Relaxed structures from a DFT study of cyclo[CCH2CCHCHCHCHCH] adsorbed on Si-terminated PtSi(011) (axes b < a < c)

They can include metastable forms and reference structures, such as a clean host or a free molecule. Learned potentials proposed many of the starting structures, and made any amorphous part.

A slab (C8H7Pt48Si48), relaxed in rev-vdW-DF2 with the first 48 atoms held:
111
Lattice="13.2958 0 0 -5.9615 11.8844 0 0 0 27.5" pbc="T T F"
Si 6.135 1.099 6
Si 12.101 1.52 6
Si 1.321 4.07 6
Si 7.286 4.491 6
Si -3.494 7.041 6
Si 2.472 7.462 6
Si 4.988 10.012 6
Si -2.342 10.433 6
Pt 3.877 0.831 6.859
Pt 8.06 2.352 6.859
Pt -0.938 3.802 6.859
Pt 3.245 5.323 6.859
Pt 7.544 6.773 6.859
Pt -1.569 8.294 6.859
Pt 2.729 9.744 6.859
Pt 6.912 11.265 6.859
Pt 10.164 0.376 7.21
Pt 1.167 1.826 7.21
Pt 5.35 3.347 7.21
Pt 9.648 4.797 7.21
Pt 0.535 6.318 7.21
Pt 4.834 7.768 7.21
Pt -4.279 9.289 7.21
Pt 0.019 10.739 7.21
Si 7.906 0.108 8.069
Si 10.422 2.658 8.069
Si 3.091 3.079 8.069
Si 5.607 5.629 8.069
Si -1.723 6.051 8.069
Si 0.793 8.601 8.069
Si 6.758 9.022 8.069
Si -4.021 11.572 8.069
Si 4.608 0.151 9.099
Si 7.124 2.701 9.099
Si -0.206 3.122 9.099
Si 2.31 5.672 9.099
Si 8.275 6.093 9.099
Si -2.505 8.643 9.099
Si 3.461 9.065 9.099
Si 5.977 11.615 9.099
Pt 0.567 0.984 9.958
Pt 4.866 2.433 9.958
Pt 9.049 3.955 9.958
Pt 0.051 5.405 9.958
Pt 4.234 6.926 9.958
Pt 8.533 8.376 9.958
Pt -0.58 9.897 9.958
Pt 3.719 11.347 9.958
Pt 5.794 9.374 10.246
Pt 6.949 0.472 10.265
Pt 11.17 1.972 10.259
Pt 2.132 3.44 10.277
Pt 6.358 4.938 10.261
Pt -2.679 6.411 10.26
Pt 1.547 7.914 10.267
Pt -3.247 10.877 10.256
Si 7.788 10.567 11.031
Si 2.859 1.302 11.116
Si 8.938 1.642 11.116
Si -1.973 4.271 11.129
Si 4.126 4.61 11.129
Si 6.52 7.229 11.122
Si -0.686 7.579 11.122
Si 1.69 10.215 11.124
Si -0.444 1.248 12.285
Si 5.536 1.661 12.287
Si 8.053 4.204 12.299
Si 0.717 4.61 12.296
Si 3.221 7.149 12.297
Si 9.209 7.567 12.293
Si -1.584 10.145 12.28
Si 4.354 10.548 12.267
Pt 10.532 0.975 13.035
Pt 5.737 3.969 13.048
Pt 0.898 6.928 13.044
Pt 5.207 8.349 13.027
Pt -3.934 9.891 12.98
Pt 0.387 11.347 13.045
Pt 1.528 2.404 13.099
Pt 10.03 5.399 13.063
Pt 6.668 10.822 13.082
Pt 3.591 0.445 13.21
Pt 7.834 1.9 13.197
Pt -1.24 3.402 13.217
Pt 3.009 4.849 13.211
Pt 7.254 6.397 13.247
Pt -1.795 7.855 13.203
Pt 2.423 9.336 13.204
Si 1.319 0.132 14.082
Si 7.482 8.713 14.111
Si 3.835 2.719 14.174
Si 9.776 3.123 14.172
Si -0.994 5.701 14.177
Si 4.954 6.115 14.155
Si 0.145 9.096 14.175
Si 2.665 11.628 14.167
C 7.423 9.309 15.873
H -3.82 9.966 15.917
C -5.15 11.667 15.852
H -0.072 1.649 16.277
C -4.797 10.27 16.328
H 5.688 8.215 16.409
C 0.045 0.613 16.621
C 6.325 9.065 16.69
H -4.735 10.264 17.429
C 5.92 9.741 17.848
C 12.701 0.315 17.863
H 5.167 9.201 18.431
C 6.201 11.027 18.379
H 12.511 1.196 18.484
H 5.747 11.171 19.365

A slab (C8H7Pt48Si48), relaxed in rev-vdW-DF2 with the first 48 atoms held:
111
Lattice="13.2958 0 0 -5.9615 11.8844 0 0 0 27.5" pbc="T T F"
Si 6.135 1.099 6
Si 12.101 1.52 6
Si 1.321 4.07 6
Si 7.286 4.491 6
Si -3.494 7.041 6
Si 2.472 7.462 6
Si 4.988 10.012 6
Si -2.342 10.433 6
Pt 3.877 0.831 6.859
Pt 8.06 2.352 6.859
Pt -0.938 3.802 6.859
Pt 3.245 5.323 6.859
Pt 7.544 6.773 6.859
Pt -1.569 8.294 6.859
Pt 2.729 9.744 6.859
Pt 6.912 11.265 6.859
Pt 10.164 0.376 7.21
Pt 1.167 1.826 7.21
Pt 5.35 3.347 7.21
Pt 9.648 4.797 7.21
Pt 0.535 6.318 7.21
Pt 4.834 7.768 7.21
Pt -4.279 9.289 7.21
Pt 0.019 10.739 7.21
Si 7.906 0.108 8.069
Si 10.422 2.658 8.069
Si 3.091 3.079 8.069
Si 5.607 5.629 8.069
Si -1.723 6.051 8.069
Si 0.793 8.601 8.069
Si 6.758 9.022 8.069
Si -4.021 11.572 8.069
Si 4.608 0.151 9.099
Si 7.124 2.701 9.099
Si -0.206 3.122 9.099
Si 2.31 5.672 9.099
Si 8.275 6.093 9.099
Si -2.505 8.643 9.099
Si 3.461 9.065 9.099
Si 5.977 11.615 9.099
Pt 0.567 0.984 9.958
Pt 4.866 2.433 9.958
Pt 9.049 3.955 9.958
Pt 0.051 5.405 9.958
Pt 4.234 6.926 9.958
Pt 8.533 8.376 9.958
Pt -0.58 9.897 9.958
Pt 3.719 11.347 9.958
Pt -3.274 10.867 10.248
Pt 6.957 0.47 10.259
Pt 11.172 1.965 10.26
Pt 2.123 3.46 10.255
Pt 6.359 4.934 10.278
Pt -2.675 6.417 10.267
Pt 1.547 7.909 10.266
Pt 5.804 9.383 10.262
Si 2.86 1.3 11.033
Si 8.943 1.638 11.129
Si -1.974 4.271 11.122
Si 4.123 4.624 11.116
Si 6.511 7.241 11.129
Si -0.683 7.577 11.124
Si 1.7 10.211 11.116
Si 7.78 10.555 11.123
Si -0.46 1.225 12.293
Si 5.553 1.648 12.285
Si 8.039 4.194 12.296
Si 0.722 4.619 12.279
Si 3.242 7.178 12.287
Si 9.186 7.571 12.298
Si -1.581 10.108 12.268
Si 4.387 10.569 12.298
Pt 1.549 2.405 12.975
Pt 10.029 5.396 13.044
Pt 0.912 6.92 13.044
Pt 5.215 8.394 13.048
Pt -3.928 9.884 13.032
Pt 0.389 11.337 13.035
Pt 3.589 0.415 13.086
Pt 10.53 0.987 13.063
Pt 5.703 3.929 13.1
Pt 7.836 1.903 13.217
Pt -1.23 3.403 13.202
Pt 3.027 4.895 13.209
Pt 7.225 6.35 13.211
Pt -1.797 7.838 13.204
Pt 2.425 9.34 13.197
Pt 6.705 10.838 13.247
Si 1.338 0.197 14.113
Si 3.765 2.725 14.083
Si 9.781 3.154 14.177
Si -0.991 5.694 14.174
Si 4.95 6.132 14.174
Si 7.484 8.656 14.156
Si 0.143 9.082 14.167
Si 2.648 11.625 14.172
C 1.872 0.428 15.88
C 3.664 2.123 15.856
H 1.549 2.559 15.892
C 2.25 1.825 16.322
H 5.724 2.165 16.301
H -4.307 10.28 16.446
C 4.74 1.813 16.639
C -3.832 11.233 16.717
H 2.206 1.894 17.421
C 4.745 1.124 17.889
C -3.062 11.188 17.886
C 3.925 0.131 18.414
H 5.615 1.349 18.515
H -3.221 10.284 18.483
H -1.716 11.688 19.408
